Relaxed structures: Fm-3m CaTe(100) on Fm-3m KCl(100)

1 cell of CaTe(100) on 1 of KCl(100), with [01-1] along [011]; the film is strained by −1.9% and −1.9% in the plane and +0.8% along its normal. The learned potential PET-MAD placed the film on the substrate, for up to three pairs of terminations. DFT then relaxed up to 6 Å on each side of the interface, with the rest of the substrate held and the rest of the film rigid, and the same atoms of each slab alone.

The interface (6 Ca, 6 Cl, 6 K and 6 Te atoms), relaxed in r2SCAN+rVV10:
24
Lattice="4.4126 0 0 0 4.4126 0 0 0 48" pbc="T T F"
Cl 4.41 0.002 6.593
K 2.205 2.208 6.618
K 0.007 0.005 9.711
Cl 2.209 2.209 9.711
Cl 0 0 12.835
K 2.206 2.206 12.835
K 0 0 15.955
Cl 2.206 2.206 15.955
Cl 0.014 4.398 19.049
K 2.22 2.191 19.1
K 0.036 4.38 22.113
Cl 2.243 2.173 22.316
Ca 2.245 2.172 25.348
Te 0.038 4.378 25.41
Te 2.245 2.171 28.56
Ca 0.04 4.377 28.579
Ca 2.248 2.169 31.761
Te 0.041 4.375 31.761
Te 2.248 2.169 34.967
Ca 0.041 4.375 34.967
Te 0.044 4.376 38.136
Ca 2.252 2.17 38.192
Ca 0.046 4.375 41.243
Te 2.252 2.169 41.42

The strained slab of Fm-3m CaTe(100) alone (6 Ca and 6 Te atoms), relaxed in r2SCAN+rVV10:
12
Lattice="4.4126 0 0 0 4.4126 0 0 0 30.24" pbc="T T F"
Te 0.043 4.372 7.065
Ca 2.25 2.166 7.244
Te 2.249 2.167 10.346
Ca 0.043 4.373 10.286
Ca 2.248 2.168 13.516
Te 0.042 4.374 13.516
Te 2.248 2.168 16.722
Ca 0.042 4.374 16.722
Ca 2.253 2.17 19.947
Te 0.045 4.376 19.89
Ca 0.047 4.374 22.998
Te 2.252 2.168 23.175
